Relaxed structures: P-4m2 InGaP2(100) [zincblende (110)] on F-43m SiGe(110)

1 cell of InGaP2(100) on 1 of SiGe(110), with [010] along [1-10]; the film is strained by −1.9% and −3.1% in the plane and +1.9% along its normal. The learned potential PET-MAD placed the film on the substrate, for up to three pairs of terminations. DFT then relaxed up to 6 Å on each side of the interface, with the rest of the substrate held and the rest of the film rigid, and the same atoms of each slab alone.

The interface (6 Ga, 12 Ge, 2 H, 6 In, 12 P and 12 Si atoms), relaxed in r2SCAN+rVV10:
50
Lattice="3.9106 0 0 0 5.5305 0 0 0 60.48" pbc="T T F"
H 0.014 0.519 6.697
H 1.962 3.64 6.667
Si 0.007 1.399 7.904
Ge 1.963 2.748 7.919
Ge 0.007 0.002 9.839
Si 1.961 4.153 9.838
Si 0.003 1.384 11.792
Ge 1.959 2.767 11.794
Ge 0 0 13.748
Si 1.955 4.148 13.748
Si 0 1.383 15.703
Ge 1.955 2.765 15.703
Ge 0 0 17.658
Si 1.955 4.148 17.658
Si 0 1.383 19.614
Ge 1.955 2.765 19.614
Ge 0 0 21.569
Si 1.955 4.148 21.569
Si 0 1.383 23.524
Ge 1.955 2.765 23.524
Ge 3.909 0.003 25.479
Si 1.954 4.149 25.481
Si 3.908 1.379 27.437
Ge 1.953 2.763 27.439
Ge 3.908 0.037 29.418
Si 1.953 4.193 29.364
P 1.952 2.933 31.245
Ga 3.908 1.577 31.315
In 1.952 4.433 33.294
P 3.907 0.45 33.384
Ga 3.906 1.686 35.393
P 1.951 2.984 35.353
P 3.906 0.451 37.407
In 1.95 4.436 37.407
Ga 3.904 1.679 39.437
P 1.95 2.967 39.439
P 3.906 0.451 41.469
In 1.95 4.436 41.47
Ga 3.904 1.679 43.5
P 1.95 2.967 43.501
P 3.906 0.451 45.532
In 1.95 4.436 45.532
Ga 3.904 1.679 47.562
P 1.95 2.967 47.564
P 3.908 0.473 49.602
In 1.952 4.453 49.567
P 1.955 2.987 51.623
Ga 0 1.684 51.67
In 1.948 4.835 53.274
P 3.906 0.685 53.839

The strained slab of P-4m2 InGaP2(100) [zincblende (110)] alone (6 Ga, 6 In and 12 P atoms), relaxed in r2SCAN+rVV10:
24
Lattice="3.9106 0 0 0 5.5305 0 0 0 35.84" pbc="T T F"
P 1.95 3.088 6.492
Ga 3.905 2.054 7.233
In 1.952 4.411 8.688
P 3.907 0.429 8.899
P 1.95 3.004 10.819
Ga 3.905 1.698 10.905
P 3.904 0.446 12.897
In 1.948 4.432 12.898
Ga 3.902 1.674 14.928
P 1.948 2.962 14.929
P 3.904 0.446 16.96
In 1.948 4.432 16.96
Ga 3.902 1.674 18.99
P 1.948 2.962 18.992
P 3.904 0.446 21.022
In 1.948 4.432 21.023
Ga 3.902 1.674 23.052
P 1.948 2.962 23.054
P 3.906 0.468 25.093
In 1.95 4.448 25.057
P 1.953 2.982 27.114
Ga 3.909 1.679 27.161
In 1.946 4.831 28.764
P 3.904 0.68 29.329

The interface (6 Ga, 12 Ge, 2 H, 6 In, 12 P and 12 Si atoms), relaxed in r2SCAN+rVV10:
50
Lattice="3.9106 0 0 0 5.5305 0 0 0 60.48" pbc="T T F"
H 0.014 0.519 6.581
H 1.962 3.64 6.551
Si 0.007 1.399 7.789
Ge 1.963 2.748 7.804
Ge 0.007 0.002 9.724
Si 1.961 4.153 9.723
Si 0.003 1.384 11.676
Ge 1.959 2.767 11.678
Ge 0 0 13.632
Si 1.955 4.148 13.632
Si 0 1.383 15.587
Ge 1.955 2.765 15.587
Ge 0 0 17.543
Si 1.955 4.148 17.543
Si 0 1.383 19.498
Ge 1.955 2.765 19.498
Ge 0 0 21.453
Si 1.955 4.148 21.453
Si 0 1.383 23.409
Ge 1.955 2.765 23.409
Ge 3.908 5.526 25.342
Si 1.953 4.144 25.388
Si 3.906 1.381 27.274
Ge 1.951 2.755 27.367
Ge 3.905 0.016 29.201
Si 1.95 4.2 29.309
In 3.904 1.588 31.236
P 1.948 3.163 31.339
P 3.902 0.217 33.343
Ga 1.946 4.458 33.35
In 3.901 1.674 35.377
P 1.946 3.216 35.374
P 3.9 0.207 37.407
Ga 1.944 4.449 37.406
In 3.9 1.676 39.438
P 1.946 3.221 39.438
P 3.9 0.207 41.47
Ga 1.944 4.449 41.468
In 3.9 1.676 43.501
P 1.946 3.221 43.5
P 3.9 0.207 45.532
Ga 1.944 4.449 45.531
In 3.9 1.676 47.563
P 1.946 3.221 47.563
P 3.904 0.243 49.629
Ga 1.948 4.474 49.552
P 1.951 3.21 51.554
In 3.908 1.663 51.754
Ga 1.943 4.814 53.232
P 3.9 0.33 53.95

The strained slab of P-4m2 InGaP2(100) [zincblende (110)] alone (6 Ga, 6 In and 12 P atoms), relaxed in r2SCAN+rVV10:
24
Lattice="3.9106 0 0 0 5.5305 0 0 0 35.84" pbc="T T F"
P 1.939 3.449 6.504
In 3.895 2.061 7.059
P 3.896 0.214 8.716
Ga 1.941 4.432 8.665
P 1.941 3.236 10.744
In 3.896 1.683 10.771
P 3.896 0.203 12.787
Ga 1.94 4.445 12.786
In 3.896 1.672 14.818
P 1.941 3.217 14.818
P 3.896 0.203 16.85
Ga 1.94 4.445 16.848
In 3.896 1.672 18.881
P 1.941 3.217 18.88
P 3.896 0.203 20.912
Ga 1.94 4.445 20.91
In 3.896 1.672 22.943
P 1.941 3.217 22.942
Ga 1.944 4.471 24.932
P 3.899 0.239 25.008
P 1.946 3.206 26.934
In 3.903 1.659 27.134
Ga 1.938 4.811 28.612
P 3.895 0.326 29.33
